Relaxed structures from a DFT study of the W vacancy on bcc W(111)

They can include metastable forms and reference structures, such as a clean host or a free molecule. Learned potentials proposed many of the starting structures, and made any amorphous part.

The clean face (W11), relaxed in r2SCAN with the first 5 atoms held:
11
Lattice="4.4816 0 0 2.2408 3.8812 0 0 0 24" pbc="T T F"
W 2.241 1.294 6.5
W 0 0 7.415
W 4.482 2.587 8.33
W 2.241 1.294 9.244
W 0 0 10.159
W 4.482 2.587 11.091
W 2.241 1.294 12.025
W 0 0 12.908
W 4.482 2.587 13.961
W 2.241 1.294 14.669
W 0 0 15.391

A slab (W99), relaxed in r2SCAN with the first 45 atoms held:
99
Lattice="13.4449 0 0 6.7224 11.6436 0 0 0 24" pbc="T T F"
W 2.241 1.294 6.5
W 6.722 1.294 6.5
W 11.204 1.294 6.5
W 4.482 5.175 6.5
W 8.963 5.175 6.5
W 13.445 5.175 6.5
W 6.722 9.056 6.5
W 11.204 9.056 6.5
W 15.686 9.056 6.5
W 0 0 7.415
W 4.482 0 7.415
W 8.963 0 7.415
W 2.241 3.881 7.415
W 6.722 3.881 7.415
W 11.204 3.881 7.415
W 4.482 7.762 7.415
W 8.963 7.762 7.415
W 13.445 7.762 7.415
W 4.482 2.587 8.33
W 8.963 2.587 8.33
W 13.445 2.587 8.33
W 6.722 6.469 8.33
W 11.204 6.469 8.33
W 15.686 6.469 8.33
W 8.963 10.35 8.33
W 13.445 10.35 8.33
W 17.927 10.35 8.33
W 2.241 1.294 9.244
W 6.722 1.294 9.244
W 11.204 1.294 9.244
W 4.482 5.175 9.244
W 8.963 5.175 9.244
W 13.445 5.175 9.244
W 6.722 9.056 9.244
W 11.204 9.056 9.244
W 15.686 9.056 9.244
W 0 0 10.159
W 4.482 0 10.159
W 8.963 0 10.159
W 2.241 3.881 10.159
W 6.722 3.881 10.159
W 11.204 3.881 10.159
W 4.482 7.762 10.159
W 8.963 7.762 10.159
W 13.445 7.762 10.159
W 4.482 2.587 11.09
W 8.963 2.587 11.09
W 13.445 2.587 11.09
W 6.722 6.469 11.09
W 11.204 6.469 11.09
W 15.686 6.469 11.09
W 8.963 10.35 11.09
W 13.445 10.35 11.09
W 17.927 10.35 11.09
W 2.241 1.294 12.024
W 6.722 1.294 12.024
W 11.204 1.294 12.024
W 4.482 5.175 12.024
W 8.963 5.175 12.024
W 13.445 5.175 12.024
W 6.722 9.056 12.024
W 11.204 9.056 12.024
W 15.686 9.056 12.024
W 0 0 12.908
W 4.482 0 12.908
W 8.963 0 12.908
W 2.241 3.881 12.908
W 6.722 3.881 12.908
W 11.204 3.881 12.908
W 4.482 7.762 12.908
W 8.963 7.762 12.908
W 13.445 7.762 12.908
W 4.482 2.587 13.958
W 8.963 2.587 13.958
W 13.445 2.587 13.958
W 6.722 6.469 13.958
W 11.204 6.469 13.958
W 15.686 6.469 13.958
W 8.963 10.35 13.958
W 13.445 10.35 13.958
W 17.927 10.35 13.958
W 2.241 1.294 14.669
W 6.722 1.294 14.669
W 11.204 1.294 14.669
W 4.482 5.175 14.669
W 8.963 5.175 14.669
W 13.445 5.175 14.669
W 6.722 9.056 14.669
W 11.204 9.056 14.669
W 15.686 9.056 14.669
W 0 0 15.391
W 4.482 0 15.391
W 8.963 0 15.391
W 2.241 3.881 15.391
W 6.722 3.881 15.391
W 11.204 3.881 15.391
W 4.482 7.762 15.391
W 8.963 7.762 15.391
W 13.445 7.762 15.391

A slab (W98), relaxed in r2SCAN with the first 45 atoms held:
98
Lattice="13.4449 0 0 6.7224 11.6436 0 0 0 24" pbc="T T F"
W 2.241 1.294 6.5
W 6.722 1.294 6.5
W 11.204 1.294 6.5
W 4.482 5.175 6.5
W 8.963 5.175 6.5
W 13.445 5.175 6.5
W 6.722 9.056 6.5
W 11.204 9.056 6.5
W 15.686 9.056 6.5
W 0 0 7.415
W 4.482 0 7.415
W 8.963 0 7.415
W 2.241 3.881 7.415
W 6.722 3.881 7.415
W 11.204 3.881 7.415
W 4.482 7.762 7.415
W 8.963 7.762 7.415
W 13.445 7.762 7.415
W 4.482 2.587 8.33
W 8.963 2.587 8.33
W 13.445 2.587 8.33
W 6.722 6.469 8.33
W 11.204 6.469 8.33
W 15.686 6.469 8.33
W 8.963 10.35 8.33
W 13.445 10.35 8.33
W 17.927 10.35 8.33
W 2.241 1.294 9.244
W 6.722 1.294 9.244
W 11.204 1.294 9.244
W 4.482 5.175 9.244
W 8.963 5.175 9.244
W 13.445 5.175 9.244
W 6.722 9.056 9.244
W 11.204 9.056 9.244
W 15.686 9.056 9.244
W 0 0 10.159
W 4.482 0 10.159
W 8.963 0 10.159
W 2.241 3.881 10.159
W 6.722 3.881 10.159
W 11.204 3.881 10.159
W 4.482 7.762 10.159
W 8.963 7.762 10.159
W 13.445 7.762 10.159
W 4.477 2.585 11.089
W 8.967 2.585 11.089
W 13.445 2.575 11.102
W 6.722 6.474 11.089
W 11.205 6.47 11.087
W 15.684 6.47 11.087
W 13.445 10.348 11.087
W 8.952 10.356 11.102
W 17.937 10.356 11.102
W 2.236 1.291 12.029
W 6.722 1.299 12.018
W 11.209 1.291 12.029
W 4.486 5.173 12.018
W 8.959 5.172 12.018
W 13.445 5.182 12.015
W 6.722 9.062 12.029
W 11.21 9.053 12.015
W 15.68 9.053 12.015
W 6.722 3.881 12.916
W 11.209 3.888 12.904
W 15.681 3.888 12.904
W 8.971 7.763 12.904
W 13.445 7.762 12.909
W 17.918 7.763 12.904
W 11.207 11.636 12.904
W 15.682 11.636 12.904
W 0 0 13.074
W 4.467 2.579 13.914
W 8.978 2.579 13.914
W 13.445 2.603 13.882
W 6.723 6.486 13.914
W 8.977 10.342 13.882
W 17.913 10.342 13.882
W 11.209 6.471 13.953
W 15.681 6.471 13.953
W 13.445 10.344 13.953
W 2.26 1.305 14.634
W 11.185 1.305 14.635
W 6.722 9.034 14.634
W 6.722 1.307 14.661
W 4.493 5.168 14.661
W 8.952 5.168 14.661
W 13.445 5.172 14.666
W 11.202 9.058 14.666
W 15.688 9.057 14.666
W 6.722 3.881 15.396
W 11.221 3.89 15.386
W 15.669 3.89 15.386
W 8.979 7.773 15.386
W 13.445 7.762 15.397
W 17.911 7.773 15.386
W 11.203 11.625 15.386
W 15.687 11.625 15.386

A slab (W98), relaxed in r2SCAN with the first 45 atoms held:
98
Lattice="13.4449 0 0 6.7224 11.6436 0 0 0 24" pbc="T T F"
W 2.241 1.294 6.5
W 6.722 1.294 6.5
W 11.204 1.294 6.5
W 4.482 5.175 6.5
W 8.963 5.175 6.5
W 13.445 5.175 6.5
W 6.722 9.056 6.5
W 11.204 9.056 6.5
W 15.686 9.056 6.5
W 0 0 7.415
W 4.482 0 7.415
W 8.963 0 7.415
W 2.241 3.881 7.415
W 6.722 3.881 7.415
W 11.204 3.881 7.415
W 4.482 7.762 7.415
W 8.963 7.762 7.415
W 13.445 7.762 7.415
W 4.482 2.587 8.33
W 8.963 2.587 8.33
W 13.445 2.587 8.33
W 6.722 6.469 8.33
W 11.204 6.469 8.33
W 15.686 6.469 8.33
W 8.963 10.35 8.33
W 13.445 10.35 8.33
W 17.927 10.35 8.33
W 2.241 1.294 9.244
W 6.722 1.294 9.244
W 11.204 1.294 9.244
W 4.482 5.175 9.244
W 8.963 5.175 9.244
W 13.445 5.175 9.244
W 6.722 9.056 9.244
W 11.204 9.056 9.244
W 15.686 9.056 9.244
W 0 0 10.159
W 4.482 0 10.159
W 8.963 0 10.159
W 2.241 3.881 10.159
W 6.722 3.881 10.159
W 11.204 3.881 10.159
W 4.482 7.762 10.159
W 8.963 7.762 10.159
W 13.445 7.762 10.159
W 4.473 2.583 11.096
W 8.963 2.587 11.096
W 13.453 2.583 11.096
W 6.722 6.469 11.096
W 11.205 6.469 11.096
W 15.686 6.468 11.091
W 13.445 10.35 11.091
W 8.963 10.36 11.096
W 17.927 10.35 11.092
W 2.241 1.293 12.013
W 6.721 1.296 12.028
W 11.206 1.296 12.028
W 4.483 5.172 12.028
W 8.963 5.175 12.037
W 13.443 5.172 12.028
W 6.726 9.056 12.027
W 11.201 9.056 12.027
W 15.686 9.056 12.023
W 0.012 0.007 12.858
W 4.47 0.007 12.858
W 2.241 3.867 12.858
W 6.712 3.876 12.912
W 11.214 3.876 12.911
W 8.963 7.774 12.911
W 13.449 7.765 12.917
W 17.923 7.765 12.917
W 15.686 11.639 12.917
W 4.438 2.562 14.011
W 8.963 2.586 13.954
W 13.489 2.562 14.011
W 15.686 6.447 13.957
W 6.721 6.47 13.954
W 11.205 6.469 13.954
W 8.963 10.401 14.011
W 13.425 10.361 13.957
W 17.946 10.361 13.957
W 6.704 1.28 14.675
W 11.222 1.28 14.675
W 4.461 5.166 14.676
W 8.963 5.175 14.668
W 13.466 5.166 14.675
W 6.72 9.079 14.675
W 11.207 9.079 14.675
W 15.686 9.056 14.665
W 0.162 0.093 15.28
W 4.32 0.093 15.28
W 2.24 3.696 15.28
W 6.685 3.86 15.38
W 11.242 3.859 15.38
W 8.963 7.807 15.379
W 13.453 7.767 15.394
W 17.918 7.767 15.394
W 15.686 11.634 15.394

A slab (W98), relaxed in r2SCAN with the first 45 atoms held:
98
Lattice="13.4449 0 0 6.7224 11.6436 0 0 0 24" pbc="T T F"
W 2.241 1.294 6.5
W 6.722 1.294 6.5
W 11.204 1.294 6.5
W 4.482 5.175 6.5
W 8.963 5.175 6.5
W 13.445 5.175 6.5
W 6.722 9.056 6.5
W 11.204 9.056 6.5
W 15.686 9.056 6.5
W 0 0 7.415
W 4.482 0 7.415
W 8.963 0 7.415
W 2.241 3.881 7.415
W 6.722 3.881 7.415
W 11.204 3.881 7.415
W 4.482 7.762 7.415
W 8.963 7.762 7.415
W 13.445 7.762 7.415
W 4.482 2.587 8.33
W 8.963 2.587 8.33
W 13.445 2.587 8.33
W 6.722 6.469 8.33
W 11.204 6.469 8.33
W 15.686 6.469 8.33
W 8.963 10.35 8.33
W 13.445 10.35 8.33
W 17.927 10.35 8.33
W 2.241 1.294 9.244
W 6.722 1.294 9.244
W 11.204 1.294 9.244
W 4.482 5.175 9.244
W 8.963 5.175 9.244
W 13.445 5.175 9.244
W 6.722 9.056 9.244
W 11.204 9.056 9.244
W 15.686 9.056 9.244
W 0 0 10.159
W 4.482 0 10.159
W 8.963 0 10.159
W 2.241 3.881 10.159
W 6.722 3.881 10.159
W 11.204 3.881 10.159
W 4.482 7.762 10.159
W 8.963 7.762 10.159
W 13.445 7.762 10.159
W 13.445 2.587 11.046
W 4.471 2.59 11.101
W 8.969 2.581 11.095
W 6.719 6.471 11.089
W 11.213 6.467 11.095
W 15.682 6.462 11.096
W 8.956 10.358 11.101
W 13.443 10.351 11.086
W 17.93 10.357 11.096
W 2.228 1.301 12.014
W 6.722 1.294 12.015
W 11.208 1.287 12.008
W 4.487 5.172 12.027
W 8.958 5.178 12.015
W 13.452 5.175 12.008
W 6.727 9.053 12.027
W 11.204 9.056 12.015
W 15.677 9.061 12.011
W 4.476 0.004 12.908
W 8.969 -0.001 12.918
W 6.728 3.865 12.915
W 11.204 3.881 12.908
W 8.98 7.766 12.915
W 13.449 7.757 12.918
W 17.906 7.774 12.903
W 2.26 3.917 13.017
W 6.701 11.609 13.017
W 13.44 2.59 13.741
W 4.454 2.572 13.866
W 8.97 2.565 13.923
W 6.715 6.473 13.877
W 11.227 6.474 13.923
W 15.682 6.477 13.88
W 13.446 10.349 13.948
W 17.918 10.349 13.88
W 8.962 10.382 13.867
W 2.198 1.319 14.631
W 4.516 5.182 14.628
W 8.946 5.185 14.649
W 6.733 9.023 14.628
W 6.712 1.301 14.665
W 11.22 1.318 14.703
W 13.432 5.148 14.703
W 11.193 9.062 14.665
W 15.683 9.058 14.672
W 4.464 0.01 15.385
W 6.711 3.849 15.393
W 11.19 3.889 15.449
W 8.986 7.789 15.393
W 13.459 7.775 15.409
W 17.89 7.783 15.384
W 15.681 11.626 15.409
W 13.283 2.679 16.13

The clean face (W15), relaxed in r2SCAN with the first 9 atoms held:
15
Lattice="4.4816 0 0 2.2408 3.8812 0 0 0 28" pbc="T T F"
W 4.482 2.587 6.5
W 2.241 1.294 7.415
W 0 0 8.33
W 4.482 2.587 9.244
W 2.241 1.294 10.159
W 0 0 11.074
W 4.482 2.587 11.989
W 2.241 1.294 12.904
W 0 0 13.819
W 4.482 2.587 14.742
W 2.241 1.294 15.674
W 0 0 16.556
W 4.482 2.587 17.603
W 2.241 1.294 18.32
W 0 0 19.047

A slab (W135), relaxed in r2SCAN with the first 81 atoms held:
135
Lattice="13.4449 0 0 6.7224 11.6436 0 0 0 28" pbc="T T F"
W 4.482 2.587 6.5
W 8.963 2.587 6.5
W 13.445 2.587 6.5
W 6.722 6.469 6.5
W 11.204 6.469 6.5
W 15.686 6.469 6.5
W 8.963 10.35 6.5
W 13.445 10.35 6.5
W 17.927 10.35 6.5
W 2.241 1.294 7.415
W 6.722 1.294 7.415
W 11.204 1.294 7.415
W 4.482 5.175 7.415
W 8.963 5.175 7.415
W 13.445 5.175 7.415
W 6.722 9.056 7.415
W 11.204 9.056 7.415
W 15.686 9.056 7.415
W 0 0 8.33
W 4.482 0 8.33
W 8.963 0 8.33
W 2.241 3.881 8.33
W 6.722 3.881 8.33
W 11.204 3.881 8.33
W 4.482 7.762 8.33
W 8.963 7.762 8.33
W 13.445 7.762 8.33
W 4.482 2.587 9.244
W 8.963 2.587 9.244
W 13.445 2.587 9.244
W 6.722 6.469 9.244
W 11.204 6.469 9.244
W 15.686 6.469 9.244
W 8.963 10.35 9.244
W 13.445 10.35 9.244
W 17.927 10.35 9.244
W 2.241 1.294 10.159
W 6.722 1.294 10.159
W 11.204 1.294 10.159
W 4.482 5.175 10.159
W 8.963 5.175 10.159
W 13.445 5.175 10.159
W 6.722 9.056 10.159
W 11.204 9.056 10.159
W 15.686 9.056 10.159
W 0 0 11.074
W 4.482 0 11.074
W 8.963 0 11.074
W 2.241 3.881 11.074
W 6.722 3.881 11.074
W 11.204 3.881 11.074
W 4.482 7.762 11.074
W 8.963 7.762 11.074
W 13.445 7.762 11.074
W 4.482 2.587 11.989
W 8.963 2.587 11.989
W 13.445 2.587 11.989
W 6.722 6.469 11.989
W 11.204 6.469 11.989
W 15.686 6.469 11.989
W 8.963 10.35 11.989
W 13.445 10.35 11.989
W 17.927 10.35 11.989
W 2.241 1.294 12.904
W 6.722 1.294 12.904
W 11.204 1.294 12.904
W 4.482 5.175 12.904
W 8.963 5.175 12.904
W 13.445 5.175 12.904
W 6.722 9.056 12.904
W 11.204 9.056 12.904
W 15.686 9.056 12.904
W 0 0 13.819
W 4.482 0 13.819
W 8.963 0 13.819
W 2.241 3.881 13.819
W 6.722 3.881 13.819
W 11.204 3.881 13.819
W 4.482 7.762 13.819
W 8.963 7.762 13.819
W 13.445 7.762 13.819
W 4.482 2.587 14.741
W 8.963 2.587 14.741
W 13.445 2.587 14.741
W 6.722 6.469 14.741
W 11.204 6.469 14.741
W 15.686 6.469 14.741
W 8.963 10.35 14.741
W 13.445 10.35 14.741
W 17.927 10.35 14.741
W 2.241 1.294 15.672
W 6.722 1.294 15.672
W 11.204 1.294 15.672
W 4.482 5.175 15.672
W 8.963 5.175 15.672
W 13.445 5.175 15.672
W 6.722 9.056 15.672
W 11.204 9.056 15.672
W 15.686 9.056 15.672
W 0 0 16.556
W 4.482 0 16.556
W 8.963 0 16.556
W 2.241 3.881 16.556
W 6.722 3.881 16.556
W 11.204 3.881 16.556
W 4.482 7.762 16.556
W 8.963 7.762 16.556
W 13.445 7.762 16.556
W 4.482 2.587 17.596
W 8.963 2.587 17.596
W 13.445 2.587 17.596
W 6.722 6.469 17.596
W 11.204 6.469 17.596
W 15.686 6.469 17.596
W 8.963 10.35 17.596
W 13.445 10.35 17.596
W 17.927 10.35 17.596
W 2.241 1.294 18.319
W 6.722 1.294 18.319
W 11.204 1.294 18.319
W 4.482 5.175 18.319
W 8.963 5.175 18.319
W 13.445 5.175 18.319
W 6.722 9.056 18.319
W 11.204 9.056 18.319
W 15.686 9.056 18.319
W 0 0 19.048
W 4.482 0 19.048
W 8.963 0 19.048
W 2.241 3.881 19.048
W 6.722 3.881 19.048
W 11.204 3.881 19.048
W 4.482 7.762 19.048
W 8.963 7.762 19.048
W 13.445 7.762 19.048

A slab (W134), relaxed in r2SCAN with the first 81 atoms held:
134
Lattice="13.4449 0 0 6.7224 11.6436 0 0 0 28" pbc="T T F"
W 4.482 2.587 6.5
W 8.963 2.587 6.5
W 13.445 2.587 6.5
W 6.722 6.469 6.5
W 11.204 6.469 6.5
W 15.686 6.469 6.5
W 8.963 10.35 6.5
W 13.445 10.35 6.5
W 17.927 10.35 6.5
W 2.241 1.294 7.415
W 6.722 1.294 7.415
W 11.204 1.294 7.415
W 4.482 5.175 7.415
W 8.963 5.175 7.415
W 13.445 5.175 7.415
W 6.722 9.056 7.415
W 11.204 9.056 7.415
W 15.686 9.056 7.415
W 0 0 8.33
W 4.482 0 8.33
W 8.963 0 8.33
W 2.241 3.881 8.33
W 6.722 3.881 8.33
W 11.204 3.881 8.33
W 4.482 7.762 8.33
W 8.963 7.762 8.33
W 13.445 7.762 8.33
W 4.482 2.587 9.244
W 8.963 2.587 9.244
W 13.445 2.587 9.244
W 6.722 6.469 9.244
W 11.204 6.469 9.244
W 15.686 6.469 9.244
W 8.963 10.35 9.244
W 13.445 10.35 9.244
W 17.927 10.35 9.244
W 2.241 1.294 10.159
W 6.722 1.294 10.159
W 11.204 1.294 10.159
W 4.482 5.175 10.159
W 8.963 5.175 10.159
W 13.445 5.175 10.159
W 6.722 9.056 10.159
W 11.204 9.056 10.159
W 15.686 9.056 10.159
W 0 0 11.074
W 4.482 0 11.074
W 8.963 0 11.074
W 2.241 3.881 11.074
W 6.722 3.881 11.074
W 11.204 3.881 11.074
W 4.482 7.762 11.074
W 8.963 7.762 11.074
W 13.445 7.762 11.074
W 4.482 2.587 11.989
W 8.963 2.587 11.989
W 13.445 2.587 11.989
W 6.722 6.469 11.989
W 11.204 6.469 11.989
W 15.686 6.469 11.989
W 8.963 10.35 11.989
W 13.445 10.35 11.989
W 17.927 10.35 11.989
W 2.241 1.294 12.904
W 6.722 1.294 12.904
W 11.204 1.294 12.904
W 4.482 5.175 12.904
W 8.963 5.175 12.904
W 13.445 5.175 12.904
W 6.722 9.056 12.904
W 11.204 9.056 12.904
W 15.686 9.056 12.904
W 0 0 13.819
W 4.482 0 13.819
W 8.963 0 13.819
W 2.241 3.881 13.819
W 6.722 3.881 13.819
W 11.204 3.881 13.819
W 4.482 7.762 13.819
W 8.963 7.762 13.819
W 13.445 7.762 13.819
W 4.478 2.586 14.74
W 8.966 2.586 14.74
W 6.722 6.472 14.74
W 11.205 6.47 14.737
W 15.684 6.47 14.737
W 13.445 10.348 14.737
W 13.445 2.579 14.75
W 8.956 10.354 14.75
W 17.934 10.354 14.75
W 2.238 1.292 15.677
W 6.722 1.297 15.665
W 11.207 1.292 15.677
W 4.484 5.173 15.665
W 8.96 5.173 15.665
W 13.445 5.182 15.662
W 6.722 9.06 15.677
W 11.21 9.053 15.662
W 15.68 9.053 15.662
W 6.722 3.881 16.564
W 11.209 3.889 16.554
W 15.681 3.889 16.554
W 8.973 7.762 16.554
W 13.445 7.762 16.557
W 17.917 7.762 16.554
W 11.209 11.635 16.554
W 15.681 11.635 16.554
W 0 0 16.702
W 13.445 2.596 17.522
W 8.97 10.346 17.522
W 17.919 10.346 17.522
W 4.466 2.579 17.55
W 8.978 2.579 17.55
W 6.722 6.486 17.55
W 11.206 6.47 17.588
W 15.684 6.47 17.588
W 13.445 10.347 17.588
W 2.265 1.308 18.286
W 6.722 1.308 18.312
W 11.18 1.308 18.286
W 4.494 5.168 18.312
W 8.95 5.168 18.312
W 13.445 5.173 18.314
W 6.723 9.028 18.286
W 11.202 9.057 18.314
W 15.688 9.057 18.314
W 11.223 3.894 19.045
W 15.667 3.894 19.045
W 8.984 7.772 19.045
W 17.906 7.772 19.045
W 11.206 11.621 19.045
W 15.684 11.621 19.045
W 6.722 3.881 19.055
W 13.445 7.762 19.055

A slab (W134), relaxed in r2SCAN with the first 81 atoms held:
134
Lattice="13.4449 0 0 6.7224 11.6436 0 0 0 28" pbc="T T F"
W 4.482 2.587 6.5
W 8.963 2.587 6.5
W 13.445 2.587 6.5
W 6.722 6.469 6.5
W 11.204 6.469 6.5
W 15.686 6.469 6.5
W 8.963 10.35 6.5
W 13.445 10.35 6.5
W 17.927 10.35 6.5
W 2.241 1.294 7.415
W 6.722 1.294 7.415
W 11.204 1.294 7.415
W 4.482 5.175 7.415
W 8.963 5.175 7.415
W 13.445 5.175 7.415
W 6.722 9.056 7.415
W 11.204 9.056 7.415
W 15.686 9.056 7.415
W 0 0 8.33
W 4.482 0 8.33
W 8.963 0 8.33
W 2.241 3.881 8.33
W 6.722 3.881 8.33
W 11.204 3.881 8.33
W 4.482 7.762 8.33
W 8.963 7.762 8.33
W 13.445 7.762 8.33
W 4.482 2.587 9.244
W 8.963 2.587 9.244
W 13.445 2.587 9.244
W 6.722 6.469 9.244
W 11.204 6.469 9.244
W 15.686 6.469 9.244
W 8.963 10.35 9.244
W 13.445 10.35 9.244
W 17.927 10.35 9.244
W 2.241 1.294 10.159
W 6.722 1.294 10.159
W 11.204 1.294 10.159
W 4.482 5.175 10.159
W 8.963 5.175 10.159
W 13.445 5.175 10.159
W 6.722 9.056 10.159
W 11.204 9.056 10.159
W 15.686 9.056 10.159
W 0 0 11.074
W 4.482 0 11.074
W 8.963 0 11.074
W 2.241 3.881 11.074
W 6.722 3.881 11.074
W 11.204 3.881 11.074
W 4.482 7.762 11.074
W 8.963 7.762 11.074
W 13.445 7.762 11.074
W 4.482 2.587 11.989
W 8.963 2.587 11.989
W 13.445 2.587 11.989
W 6.722 6.469 11.989
W 11.204 6.469 11.989
W 15.686 6.469 11.989
W 8.963 10.35 11.989
W 13.445 10.35 11.989
W 17.927 10.35 11.989
W 2.241 1.294 12.904
W 6.722 1.294 12.904
W 11.204 1.294 12.904
W 4.482 5.175 12.904
W 8.963 5.175 12.904
W 13.445 5.175 12.904
W 6.722 9.056 12.904
W 11.204 9.056 12.904
W 15.686 9.056 12.904
W 0 0 13.819
W 4.482 0 13.819
W 8.963 0 13.819
W 2.241 3.881 13.819
W 6.722 3.881 13.819
W 11.204 3.881 13.819
W 4.482 7.762 13.819
W 8.963 7.762 13.819
W 13.445 7.762 13.819
W 4.476 2.584 14.746
W 8.963 2.586 14.746
W 13.451 2.584 14.746
W 6.721 6.469 14.746
W 11.205 6.469 14.746
W 15.686 6.469 14.74
W 13.445 10.35 14.74
W 17.927 10.35 14.74
W 8.963 10.357 14.746
W 2.241 1.294 15.656
W 6.721 1.297 15.675
W 11.206 1.297 15.675
W 4.484 5.172 15.675
W 8.963 5.175 15.685
W 13.443 5.171 15.675
W 6.726 9.056 15.675
W 11.2 9.056 15.675
W 15.686 9.056 15.671
W 0.009 0.005 16.503
W 4.473 0.005 16.503
W 2.241 3.871 16.503
W 6.713 3.876 16.56
W 11.213 3.876 16.56
W 8.963 7.773 16.56
W 13.45 7.765 16.564
W 17.922 7.765 16.564
W 15.686 11.638 16.564
W 8.963 2.587 17.593
W 15.686 6.447 17.593
W 6.722 6.469 17.593
W 11.204 6.469 17.593
W 13.427 10.36 17.592
W 17.945 10.36 17.593
W 4.435 2.56 17.663
W 13.492 2.56 17.663
W 8.963 10.404 17.663
W 6.707 1.277 18.324
W 11.219 1.277 18.324
W 4.46 5.17 18.324
W 8.963 5.175 18.319
W 13.467 5.17 18.324
W 6.716 9.077 18.324
W 11.211 9.077 18.324
W 15.686 9.056 18.315
W 0.173 0.1 18.93
W 4.308 0.1 18.93
W 2.24 3.68 18.93
W 6.681 3.857 19.035
W 11.245 3.857 19.035
W 8.963 7.809 19.035
W 13.455 7.768 19.053
W 17.916 7.768 19.052
W 15.686 11.632 19.052

A slab (W134), relaxed in r2SCAN with the first 81 atoms held:
134
Lattice="13.4449 0 0 6.7224 11.6436 0 0 0 28" pbc="T T F"
W 4.482 2.587 6.5
W 8.963 2.587 6.5
W 13.445 2.587 6.5
W 6.722 6.469 6.5
W 11.204 6.469 6.5
W 15.686 6.469 6.5
W 8.963 10.35 6.5
W 13.445 10.35 6.5
W 17.927 10.35 6.5
W 2.241 1.294 7.415
W 6.722 1.294 7.415
W 11.204 1.294 7.415
W 4.482 5.175 7.415
W 8.963 5.175 7.415
W 13.445 5.175 7.415
W 6.722 9.056 7.415
W 11.204 9.056 7.415
W 15.686 9.056 7.415
W 0 0 8.33
W 4.482 0 8.33
W 8.963 0 8.33
W 2.241 3.881 8.33
W 6.722 3.881 8.33
W 11.204 3.881 8.33
W 4.482 7.762 8.33
W 8.963 7.762 8.33
W 13.445 7.762 8.33
W 4.482 2.587 9.244
W 8.963 2.587 9.244
W 13.445 2.587 9.244
W 6.722 6.469 9.244
W 11.204 6.469 9.244
W 15.686 6.469 9.244
W 8.963 10.35 9.244
W 13.445 10.35 9.244
W 17.927 10.35 9.244
W 2.241 1.294 10.159
W 6.722 1.294 10.159
W 11.204 1.294 10.159
W 4.482 5.175 10.159
W 8.963 5.175 10.159
W 13.445 5.175 10.159
W 6.722 9.056 10.159
W 11.204 9.056 10.159
W 15.686 9.056 10.159
W 0 0 11.074
W 4.482 0 11.074
W 8.963 0 11.074
W 2.241 3.881 11.074
W 6.722 3.881 11.074
W 11.204 3.881 11.074
W 4.482 7.762 11.074
W 8.963 7.762 11.074
W 13.445 7.762 11.074
W 4.482 2.587 11.989
W 8.963 2.587 11.989
W 13.445 2.587 11.989
W 6.722 6.469 11.989
W 11.204 6.469 11.989
W 15.686 6.469 11.989
W 8.963 10.35 11.989
W 13.445 10.35 11.989
W 17.927 10.35 11.989
W 2.241 1.294 12.904
W 6.722 1.294 12.904
W 11.204 1.294 12.904
W 4.482 5.175 12.904
W 8.963 5.175 12.904
W 13.445 5.175 12.904
W 6.722 9.056 12.904
W 11.204 9.056 12.904
W 15.686 9.056 12.904
W 0 0 13.819
W 4.482 0 13.819
W 8.963 0 13.819
W 2.241 3.881 13.819
W 6.722 3.881 13.819
W 11.204 3.881 13.819
W 4.482 7.762 13.819
W 8.963 7.762 13.819
W 13.445 7.762 13.819
W 8.967 2.581 14.744
W 13.446 2.587 14.697
W 6.72 6.47 14.74
W 11.211 6.469 14.744
W 15.682 6.467 14.745
W 13.443 10.351 14.736
W 17.926 10.354 14.745
W 4.475 2.587 14.75
W 8.96 10.356 14.75
W 2.231 1.299 15.664
W 6.723 1.292 15.661
W 11.208 1.288 15.658
W 4.487 5.173 15.675
W 8.958 5.178 15.662
W 13.452 5.174 15.658
W 6.727 9.052 15.675
W 11.206 9.057 15.661
W 15.677 9.061 15.657
W 4.479 0.002 16.558
W 6.729 3.863 16.562
W 11.202 3.882 16.554
W 15.703 3.914 16.642
W 8.982 7.766 16.562
W 13.449 7.76 16.567
W 17.906 7.774 16.553
W 15.69 11.641 16.567
W 20.148 11.613 16.642
W 13.441 2.589 17.392
W 4.451 2.575 17.508
W 6.716 6.472 17.516
W 15.684 6.469 17.519
W 8.958 10.383 17.509
W 17.925 10.351 17.518
W 8.972 2.566 17.56
W 11.227 6.472 17.56
W 13.445 10.35 17.582
W 2.212 1.311 18.282
W 6.713 1.3 18.313
W 4.522 5.184 18.281
W 8.944 5.186 18.3
W 6.735 9.016 18.281
W 11.194 9.061 18.314
W 15.685 9.057 18.318
W 11.208 1.311 18.351
W 13.431 5.162 18.352
W 4.465 0.01 19.045
W 17.887 7.785 19.044
W 6.715 3.846 19.052
W 11.2 3.883 19.108
W 8.99 7.786 19.052
W 13.46 7.777 19.068
W 15.68 11.623 19.068
W 13.278 2.679 19.78
